Relaxed crystal structures

RbAg2TaS4 (I-42m), relaxed in r2SCAN+rVV10:
{"group": "I-42m", "cell": {"a": 6.799, "c": 8.633}, "sites": [["Rb", "2a", 0, 0, 0], ["Ta", "2b", 0, 0, 0.5], ["Ag", "4d", 0, 0.5, 0.25], ["S", "8i", 0.1928, 0.1928, 0.346]]}

Rb3Ag3Sn14Sb6 (Pm-3), relaxed in r2SCAN+rVV10:
{"group": "Pm-3", "cell": {"a": 12.13}, "sites": [["Rb", "6g", 0.2561, 0.5, 0], ["Ag", "6f", 0.245, 0, 0.5], ["Sn", "8i", 0.1894, 0.1894, 0.1894], ["Sn", "8i", 0.3272, 0.3272, 0.3272], ["Sb", "12j", 0, 0.3118, 0.1182], ["Sn", "12k", 0.5, 0.3812, 0.1776]]}

Rb4Ag3Sn14Sb6 (Pm-3), no spin, relaxed in r2SCAN+rVV10:
{"group": "Pm-3", "cell": {"a": 12.187}, "sites": [["Rb", "6g", 0.2572, 0.5, 0], ["Rb", "1a", 0, 0, 0], ["Rb", "1b", 0.5, 0.5, 0.5], ["Ag", "6f", 0.2505, 0, 0.5], ["Sn", "8i", 0.189, 0.189, 0.189], ["Sn", "8i", 0.3246, 0.3246, 0.3246], ["Sb", "12j", 0, 0.3133, 0.1199], ["Sn", "12k", 0.5, 0.3815, 0.18]]}

RbAg2TaSe4 (Ama2), relaxed in r2SCAN+rVV10:
{"group": "Ama2", "cell": {"a": 7.938, "b": 19.707, "c": 6.068}, "sites": [["Rb", "4b", 0.25, 0.3194, 0.72], ["Ta", "4b", 0.25, 0.1152, -0.0198], ["Ag", "4a", 0, 0, 0.9229], ["Ag", "4b", 0.25, 0.1171, 0.4797], ["Se", "4b", 0.25, 0.217, 0.1977], ["Se", "4b", 0.25, 0.0126, 0.2124], ["Se", "8c", 0.5045, 0.1212, 0.7545]]}

CsAg2TaSe4 (Ama2), no spin, relaxed in r2SCAN+rVV10:
{"group": "Ama2", "cell": {"a": 8.041, "b": 19.912, "c": 6.115}, "sites": [["Cs", "4b", 0.25, 0.3202, 0.72], ["Ta", "4b", 0.25, 0.1135, -0.0266], ["Ag", "4a", 0, 0, 0.9198], ["Ag", "4b", 0.25, 0.1141, 0.4734], ["Se", "4b", 0.25, 0.2131, 0.1941], ["Se", "4b", 0.25, 0.0117, 0.2024], ["Se", "8c", 0.5004, 0.1197, 0.748]]}

RbAgZnSb4 (F222), relaxed in r2SCAN+rVV10:
{"group": "F222", "cell": {"a": 6.483, "b": 22.199, "c": 12.579}, "sites": [["Rb", "4a", 0, 0, 0], ["Rb", "4d", 0.75, 0.75, 0.75], ["Ag", "8f", 0, 0.3759, 0], ["Zn", "8i", 0.25, 0.3752, 0.25], ["Sb", "16k", 0.0687, 0.9403, 0.3164], ["Sb", "16k", 0.6769, 0.8089, 0.4293]]}

Rb4AgAu3 (Im-3m), relaxed in r2SCAN+rVV10:
{"group": "Im-3m", "cell": {"a": 8.111}, "sites": [["Rb", "8c", 0.25, 0.25, 0.25], ["Ag", "2a", 0, 0, 0], ["Au", "6b", 0, 0.5, 0.5]]}

RbAgAu2Se2 (C2/m), relaxed in r2SCAN+rVV10:
{"group": "C2/m", "cell": {"a": 10.03, "b": 6.217, "c": 5.421, "beta": 86.68}, "sites": [["Rb", "2a", 0, 0, 0], ["Ag", "2d", 0, 0.5, 0.5], ["Au", "4f", 0.25, 0.25, 0.5], ["Se", "4i", 0.3287, 0, 0.1731]]}

RbK2Ag3Bi2 (R-3m), relaxed in r2SCAN:
{"group": "R-3m", "cell": {"a": 6.253, "c": 23.291}, "sites": [["Rb", "3b", 0, 0, 0.5], ["K", "6c", 0, 0, 0.084], ["Ag", "9e", 0.5, 0, 0], ["Bi", "6c", 0, 0, 0.2412]]}

CsRb2Ag3Sb2 (R3m), relaxed in r2SCAN:
{"group": "R3m", "cell": {"a": 6.539, "c": 23.039}, "sites": [["Rb", "3a", 0, 0, 0.5], ["Cs", "3a", 0, 0, 0.0868], ["Rb", "3a", 0, 0, 0.914], ["Ag", "9b", 0.4989, 0.5011, 0.0012], ["Sb", "3a", 0, 0, 0.2496], ["Sb", "3a", 0, 0, 0.752]]}

CsRb2Ag3Bi2 (R3m), relaxed in r2SCAN:
{"group": "R3m", "cell": {"a": 6.597, "c": 23.399}, "sites": [["Rb", "3a", 0, 0, 0.5], ["Cs", "3a", 0, 0, 0.0845], ["Rb", "3a", 0, 0, 0.9159], ["Ag", "9b", 0.4968, 0.5032, 0.0014], ["Bi", "3a", 0, 0, 0.2459], ["Bi", "3a", 0, 0, 0.7542]]}

CsRb2Ag3Sb2 (R3m), relaxed in r2SCAN+rVV10:
{"group": "R3m", "cell": {"a": 6.449, "c": 22.812}, "sites": [["Rb", "3a", 0, 0, 0.5], ["Cs", "3a", 0, 0, 0.0861], ["Rb", "3a", 0, 0, 0.9147], ["Ag", "9b", 0.4991, 0.5009, 0.0012], ["Sb", "3a", 0, 0, 0.2482], ["Sb", "3a", 0, 0, 0.7537]]}

Cs2Rb3AgSb2 (R-3m), relaxed in r2SCAN+rVV10:
{"group": "R-3m", "cell": {"a": 6.27, "c": 29.434}, "sites": [["Rb", "3b", 0, 0, 0.5], ["Rb", "6c", 0, 0, 0.2157], ["Cs", "6c", 0, 0, 0.3624], ["Ag", "3a", 0, 0, 0], ["Sb", "6c", 0, 0, 0.091]]}

Cs2Rb3AgSb2 (R3m), relaxed in r2SCAN+rVV10:
{"group": "R3m", "cell": {"a": 6.245, "c": 29.661}, "sites": [["Cs", "3a", 0, 0, 0.5], ["Rb", "3a", 0, 0, 0.2179], ["Rb", "3a", 0, 0, 0.7852], ["Cs", "3a", 0, 0, 0.3628], ["Rb", "3a", 0, 0, 0.6351], ["Ag", "3a", 0, 0, 0.0026], ["Sb", "3a", 0, 0, 0.0928], ["Sb", "3a", 0, 0, 0.9128]]}

Cs2Rb3AgSb2 (R-3m), relaxed in r2SCAN+rVV10:
{"group": "R-3m", "cell": {"a": 6.246, "c": 59.304}, "sites": [["Ag", "3a", 0, 0, 0], ["Ag", "3b", 0, 0, 0.5], ["Sb", "6c", 0, 0, 0.0451], ["Rb", "6c", 0, 0, 0.1085], ["Rb", "6c", 0, 0, 0.1828], ["Cs", "6c", 0, 0, 0.2503], ["Cs", "6c", 0, 0, 0.3189], ["Rb", "6c", 0, 0, 0.3922], ["Sb", "6c", 0, 0, 0.4551]]}
